Relaxed structures: I23 Bi12GeO20(110) on Ia-3 Tm2O3(110)

1 cell of Bi12GeO20(110) on 1 of Tm2O3(110), with [1-11] along [1-1-1]; the film is strained by +2.5% and +2.5% in the plane and −1.5% along its normal. The learned potential PET-MAD placed the film on the substrate, for up to three pairs of terminations. DFT then relaxed up to 6 Å on each side of the interface, with the rest of the substrate held and the rest of the film rigid, and the same atoms of each slab alone.

The interface (36 Bi, 3 Ge, 120 O and 40 Tm atoms), relaxed in r2SCAN+rVV10:
199
Lattice="8.9741 0 0 -2.9914 8.4608 0 0 0 53.76" pbc="T T F"
O 0.817 4.177 7.099
O 3.781 2.333 7.153
Tm 4.268 0.216 7.263
O 6.545 5.836 7.299
O 2.389 6.799 7.322
Tm 1.495 2.155 7.449
Tm 4.523 6.399 7.507
O 2.242 0.004 7.72
O 8.277 1.856 7.666
Tm -1.257 4.062 7.659
Tm 1.675 5.228 8.835
O 5.128 0.747 9.148
O 3.954 5.115 9.116
O 5.145 7.646 9.111
Tm 4.297 2.916 9.236
Tm -1.66 7.125 9.182
O 1.999 2.999 9.399
O 6.458 3.315 9.406
O -0.471 5.265 9.387
Tm 7.327 1.216 9.519
O -0.73 8.374 10.83
O 1.982 6.26 10.899
Tm 4.284 6.454 10.938
O -0.456 2.254 11.103
Tm -1.48 4.241 11.168
O 6.456 6.208 11.239
Tm 1.493 8.455 11.18
Tm 1.702 2.003 11.398
O 3.986 2.202 11.383
O 6.715 0.06 11.499
Tm -1.298 7.263 12.831
O 6.439 3.17 12.909
O 3.972 5.47 12.917
O -0.457 5.144 12.994
Tm 7.676 1.337 13.074
Tm 1.694 5.568 13.074
O 0.842 0.782 13.238
O 2.01 3.399 13.153
O 0.842 7.684 13.23
Tm 4.289 3.313 13.316
O 3.833 8.456 14.584
Tm 7.281 4.37 14.663
O -2.28 6.58 14.669
O 3.703 1.794 14.82
Tm 1.496 2.115 14.905
Tm 4.487 6.346 14.905
O -0.712 2.437 14.99
O 2.28 6.111 15.142
Tm 1.693 8.321 15.148
O 5.141 4.235 15.227
Tm 7.676 0.918 16.495
O 2.149 3.448 16.573
O -0.842 5.008 16.581
O 0.981 0.831 16.657
Tm 4.289 2.893 16.737
Tm -1.694 7.123 16.737
O 0.457 7.547 16.817
O 5.526 1.061 16.902
O 5.002 7.221 16.894
Tm 1.298 5.428 16.98
O 5.271 4.143 18.248
O 7.993 2.071 18.333
Tm 1.298 2.255 18.327
O 2.535 6.487 18.484
Tm 4.487 0 18.569
Tm -1.496 4.23 18.569
O 3.448 1.974 18.654
Tm 4.685 6.206 18.811
O -2.01 6.39 18.805
O 0.712 4.318 18.89
O 0.966 1.234 20.219
Tm 4.677 3.027 20.154
O 5.528 0.902 20.335
O 0.461 7.399 20.262
Tm 7.677 1.31 20.398
Tm 1.695 5.577 20.446
O 6.826 3.469 20.548
O 5.018 7.608 20.48
O 3.82 5.005 20.558
Tm -1.698 7.564 20.629
O 3.693 2.329 21.946
Tm 4.299 0.112 22.025
O 0.789 4.346 22.052
Tm 1.473 2.217 22.203
O 6.742 6.086 22.25
Tm 4.458 6.343 22.286
O 8.258 1.925 22.435
Tm -1.344 4.094 22.402
O 2.301 6.644 22.375
O 2.144 0.126 22.52
O 5.084 7.803 23.725
O 6.405 3.287 23.948
O 5.072 0.786 23.962
Tm 4.143 2.765 24.029
O 4.047 4.949 23.968
Tm 1.772 5.107 24.021
Tm -1.811 7.448 23.957
O 2.018 2.969 24.136
Tm 7.123 1.169 24.22
O -0.234 6.047 24.576
Bi 5.828 4.979 25.497
O -2.027 7.828 26.113
O 4.892 3.227 26.286
O 1.66 5.178 26.279
O 7.198 0.969 26.391
O 4.512 6.134 26.749
Bi -0.048 6.616 26.676
Bi 4.871 1.206 27.109
O -1.432 5.179 27.307
Bi 5.318 8 27.484
O 2.979 2.074 27.889
Bi 2.959 4.997 27.893
Bi -0.511 3.331 28.156
O 2.57 7.103 28.333
O 5.655 1.386 29.069
O 0.938 4.566 29.085
O 0.485 1.381 29.214
Ge 2.247 1.319 29.284
O -0.228 8.094 29.416
O 7.374 3.666 29.91
Bi 5.282 3.236 30.271
Bi 2.283 7.787 30.252
Bi -1.717 6.492 30.449
O 2.762 2.223 30.721
O 4.426 7.798 30.759
O 2.862 5.526 30.965
Bi 1.23 4.256 31.282
Bi 8.288 1.092 31.477
O -0.043 6.074 31.613
O 5.767 1.936 31.812
O 5.924 5.166 31.805
O -2.006 8.126 31.892
Bi 2.878 0.62 32.59
Bi 4.256 5.994 32.712
O 3.98 3.889 33.404
O 7.523 0.695 33.494
O 1.542 1.917 33.497
O 1.395 5.059 33.684
Bi 5.884 2.797 33.827
Bi -0.74 5.651 34.018
O -0.177 7.643 34.346
O 4.554 1.339 34.523
O 5.773 6.359 34.73
Bi 2.288 3.567 34.839
Bi -0.104 0.652 35.082
Bi 2.274 7.813 35.12
O -0.232 2.837 35.346
O 3.375 5.493 36.128
O 6.954 0.396 36.162
O 5.692 3.858 36.218
O -0.307 5.532 36.185
Ge 5.146 5.543 36.173
O 1.397 8.034 37
Bi -0.728 3.588 37.227
Bi -0.705 7.421 37.267
Bi 4.234 2.191 37.508
O 5.701 6.402 37.621
O 1.384 3.576 37.829
O -0.071 1.223 38.004
Bi 7.213 0.026 38.327
Bi 2.305 5.323 38.523
O 5.94 1.844 38.658
O 2.932 0.935 38.851
O 3.977 3.895 38.937
O -0.216 6.167 38.858
Bi 5.869 4.851 39.636
Bi 1.265 1.764 39.757
O -2.003 8.12 40.45
O 1.54 4.925 40.54
O 4.533 6.147 40.542
O 7.378 0.828 40.729
Bi -0.099 7.027 40.873
Bi 5.243 1.421 41.063
O 5.879 3.402 41.358
O -1.434 5.585 41.598
O 2.691 2.125 41.713
Bi 5.266 7.765 41.864
Bi -0.728 3.591 42.113
Bi 2.895 4.891 42.145
O 2.646 7.039 42.402
O 5.626 1.281 43.184
Ge 2.192 1.416 43.248
O 0.383 1.248 43.264
O 1.012 4.587 43.253
O -0.175 8.223 43.312
O 7.51 3.614 44.044
Bi 2.108 7.914 44.258
O 2.695 2.423 44.566
Bi 5.456 3.098 44.584
Bi -1.523 6.443 44.657
O 4.35 7.868 44.715
O 3.063 5.525 45.127
Bi 8.399 1.197 45.343
Bi 1.378 4.302 45.346
O 5.972 5.128 45.738
O 0.201 6.089 45.684
O 6.303 1.721 45.868
O -2.481 7.809 46.109
Bi 4.607 6.507 46.411

The strained slab of I23 Bi12GeO20(110) alone (36 Bi, 3 Ge and 60 O atoms), relaxed in r2SCAN+rVV10:
99
Lattice="8.9741 0 0 -2.9914 8.4608 0 0 0 33.6" pbc="T T F"
Bi 6.218 5.343 6.582
O -2.18 7.555 6.861
O 1.115 5.353 7.125
O 4.45 6.163 7.219
O 7.311 1.065 7.319
Bi 5.224 1.566 7.642
Bi -0.074 7.16 7.642
O 5.807 3.557 7.866
O -1.398 5.572 8.285
Bi 5.207 8 8.326
O 3.008 2.174 8.405
Bi 2.707 5.02 8.39
Bi -0.595 3.46 8.711
O 2.543 7.126 8.935
O 0.45 1.396 9.645
O 5.602 1.317 9.73
Ge 2.218 1.371 9.728
O -0.316 8.068 9.716
O 0.948 4.562 9.791
O 7.372 3.671 10.563
Bi 5.265 3.2 10.835
Bi 2.256 7.805 10.864
Bi -1.792 6.388 11.109
O 2.713 2.079 11.264
O 4.367 7.804 11.384
O 2.858 5.514 11.608
Bi 1.208 4.249 11.905
Bi 8.266 1.085 12.101
O -0.065 6.067 12.237
O 5.745 1.929 12.436
O 5.902 5.158 12.429
O -2.028 8.118 12.516
Bi 2.856 0.613 13.214
Bi 4.235 5.987 13.336
O 3.958 3.882 14.028
O 7.501 0.687 14.118
O 1.52 1.909 14.121
O 1.373 5.051 14.308
Bi 5.862 2.789 14.451
Bi -0.762 5.644 14.642
O -0.199 7.635 14.97
O 4.532 1.332 15.146
O 5.751 6.352 15.354
Bi 2.266 3.559 15.463
Bi -0.126 0.645 15.706
Bi 2.252 7.805 15.744
O -0.254 2.83 15.969
O 6.932 0.389 16.786
O 5.67 3.85 16.842
O -0.329 5.524 16.809
O 3.353 5.486 16.752
Ge 5.124 5.536 16.797
O 1.375 8.026 17.624
Bi -0.75 3.58 17.851
Bi -0.726 7.414 17.891
Bi 4.212 2.184 18.132
O 5.679 6.395 18.245
O 1.362 3.569 18.453
O -0.093 1.216 18.628
Bi 7.191 0.018 18.951
Bi 2.283 5.315 19.147
O 5.918 1.837 19.282
O 2.91 0.928 19.474
O -0.238 6.159 19.481
O 3.955 3.888 19.561
Bi 5.847 4.843 20.26
Bi 1.243 1.756 20.381
O -2.025 8.112 21.074
O 1.519 4.918 21.164
O 4.511 6.14 21.166
O 7.356 0.821 21.353
Bi -0.121 7.02 21.497
Bi 5.221 1.413 21.687
O 5.857 3.395 21.982
O -1.456 5.578 22.221
O 2.669 2.117 22.337
Bi 5.244 7.758 22.488
Bi -0.75 3.584 22.737
Bi 2.873 4.884 22.769
O 2.624 7.032 23.026
O 5.604 1.273 23.808
O 0.361 1.24 23.888
Ge 2.17 1.408 23.872
O 0.99 4.58 23.877
O -0.197 8.215 23.936
O 7.488 3.607 24.668
Bi 2.087 7.907 24.882
O 2.673 2.416 25.19
Bi 5.434 3.091 25.208
Bi -1.545 6.436 25.281
O 4.328 7.86 25.339
O 3.041 5.517 25.751
Bi 8.377 1.19 25.967
Bi 1.357 4.295 25.97
O 0.179 6.081 26.308
O 5.95 5.12 26.362
O 6.281 1.714 26.492
O -2.503 7.801 26.733
Bi 4.586 6.5 27.035

The interface (36 Bi, 3 Ge, 120 O and 40 Tm atoms), relaxed in r2SCAN+rVV10:
199
Lattice="8.9741 0 0 -2.9914 8.4608 0 0 0 53.76" pbc="T T F"
O 5.024 0.738 7.239
Tm 1.668 5.014 7.241
O 5.285 7.803 7.211
O 3.837 5.029 7.268
Tm 4.261 2.841 7.447
O -0.47 5.385 7.417
Tm -1.702 7.145 7.492
O 1.955 2.964 7.552
O 6.354 3.212 7.628
Tm 7.169 1.152 7.664
Tm 4.294 6.427 8.872
O -0.754 8.384 8.922
O 1.958 6.209 9.02
O -0.494 2.21 9.188
Tm -1.48 4.199 9.155
Tm 1.469 8.436 9.225
O 6.466 6.216 9.287
O 6.672 0.063 9.546
Tm 1.652 2.002 9.523
O 3.959 2.175 9.516
Tm -1.324 7.247 10.93
O 6.459 3.179 10.988
O 4.008 5.509 10.964
Tm 7.643 1.317 11.146
O -0.474 5.143 11.065
Tm 1.699 5.575 11.172
O 0.826 0.785 11.33
O 2.008 3.395 11.255
O 0.832 7.704 11.307
Tm 4.305 3.314 11.395
O 3.833 8.456 12.741
Tm 7.281 4.37 12.82
O -2.28 6.58 12.826
O 3.703 1.794 12.977
Tm 1.496 2.115 13.062
O -0.712 2.437 13.147
Tm 4.487 6.346 13.062
O 2.28 6.111 13.298
Tm 1.693 8.321 13.305
O 5.141 4.235 13.383
Tm 7.676 0.918 14.652
O 2.149 3.448 14.729
O -0.842 5.008 14.738
O 0.981 0.831 14.814
Tm 4.289 2.893 14.894
Tm -1.694 7.123 14.894
O 0.457 7.547 14.974
O 5.526 1.061 15.059
Tm 1.298 5.428 15.136
O 5.002 7.221 15.05
O 5.271 4.143 16.405
O 7.993 2.071 16.49
Tm 1.298 2.255 16.483
O 2.535 6.487 16.641
Tm 4.487 0 16.726
Tm -1.496 4.23 16.726
O 3.448 1.974 16.811
O 0.712 4.318 17.047
Tm 4.685 6.206 16.968
O -2.01 6.39 16.962
Tm 4.685 3.033 18.315
O 0.981 1.24 18.401
O 0.456 7.4 18.393
O 5.526 0.913 18.478
Tm 7.676 1.337 18.558
Tm 1.694 5.568 18.558
O 5.002 7.63 18.637
O 6.825 3.453 18.714
O 3.833 5.012 18.722
Tm -1.693 7.543 18.8
Tm 4.268 0.144 20.104
O 3.693 2.346 20.141
O 0.845 4.214 20.063
O 6.684 6.039 20.336
Tm 1.494 2.112 20.413
Tm 4.49 6.349 20.434
O 2.293 6.681 20.451
O 8.257 1.859 20.613
Tm -1.284 4.097 20.604
O -0.864 8.438 20.768
O 5.145 0.778 21.965
Tm 1.789 5.162 21.977
Tm 4.327 2.932 22.217
O 4.015 5.077 22.156
O 6.508 3.307 22.316
O -0.396 5.361 22.343
Tm -1.734 7.112 22.316
O 5.118 7.629 22.257
O 2.073 3.013 22.368
Tm 7.303 1.187 22.488
O 2.087 6.343 23.73
Tm 1.387 8.353 23.727
O -0.337 2.212 23.779
O -0.812 8.359 23.796
Tm -1.183 4.182 23.903
Tm 4.208 6.602 24.038
Tm 1.733 1.914 24.229
O 3.975 2.046 24.2
O 6.341 5.771 24.314
O 6.396 0.256 24.41
Bi 5.971 2.193 25.665
O -0.599 4.284 25.983
O 4.555 6.595 26.245
O 1.656 2.162 26.384
Bi 6.696 5.902 26.556
O 7.537 1.413 26.855
Bi 2.918 0.214 27.097
O 4.665 1.4 27.098
O 5.853 4.097 27.22
Bi 0.026 2.885 27.477
O 1.316 7.061 27.787
Bi 4.043 7.872 27.866
Bi 3.755 4.083 28.008
O -2.807 8.123 28.225
O 1.541 4.422 29.026
O 4.307 5.878 29.017
O 2.647 0.799 29.073
Ge 0.852 6.043 29.143
O -0.911 5.926 29.236
O 4.381 3.203 29.806
Bi 4.622 1.083 30.175
Bi -2.073 8.188 30.16
Bi 6.989 4.007 30.337
O 0.21 1.76 30.646
O 1.492 6.791 30.614
O 4.533 8.014 30.85
Bi 3.915 6.037 31.177
Bi 1.57 3.176 31.373
O 6.053 5.443 31.509
O 3.206 1.081 31.708
O 6.199 2.305 31.701
O -0.333 4.277 31.787
Bi -0.063 6.379 32.486
Bi 7.536 1.009 32.608
O 5.643 0.047 33.3
O 1.45 2.323 33.39
O 1.605 5.552 33.393
O 4.616 6.461 33.579
Bi 3.979 1.478 33.723
Bi 5.886 4.645 33.914
O -1.398 5.84 34.242
O 0.057 8.199 34.418
O 7.375 2.561 34.626
Bi 2.912 6.805 34.735
Bi 0.962 3.578 34.978
Bi -2.054 8.207 35.016
O 3.064 4.186 35.241
O 7.357 0.011 36.024
O 1.359 1.687 36.058
O 5.043 1.65 36.114
Ge 6.814 1.698 36.069
O 5.629 5.014 36.081
O -1.554 7.454 36.896
Bi 3.937 3.968 37.123
Bi -1.431 5.269 37.163
Bi 0.966 8.181 37.404
O 7.439 2.507 37.517
O 3.222 5.956 37.725
O 1.488 3.8 37.9
Bi 0.923 1.807 38.223
Bi 4.562 7.407 38.419
O 3.062 1.213 38.554
O 0.216 6.535 38.746
O 5.65 0.046 38.833
O 6.198 5.311 38.753
Bi 5.92 2.149 39.532
Bi 1.553 5.24 39.653
O -0.34 4.277 40.346
O 7.588 1.321 40.438
O 4.442 6.553 40.435
O 1.625 2.23 40.625
Bi -2.004 5.708 40.769
Bi 2.895 0.415 40.959
O 4.551 1.675 41.254
O 6.056 3.969 41.493
O 1.418 6.704 41.609
Bi -0.105 2.552 41.76
Bi 3.94 3.97 42.009
Bi 3.958 7.819 42.041
O -2.908 8.3 42.298
O 2.635 0.729 43.079
O 4.299 5.942 43.148
Ge 0.916 5.997 43.144
O 1.361 4.236 43.16
O -0.852 6.035 43.208
O 4.207 3.283 43.94
Bi -1.904 8.085 44.154
Bi 4.405 1.175 44.48
O 1.698 6.808 44.462
O 0.297 1.722 44.611
Bi 6.894 4.171 44.553
O 4.5 8.188 45.023
Bi 1.632 3.316 45.239
Bi 3.909 6.193 45.242
O 6.147 2.338 45.634
O 5.985 5.678 45.58
O 2.825 1.514 45.764
O -0.473 3.723 46.005
Bi 7.902 1.511 46.307
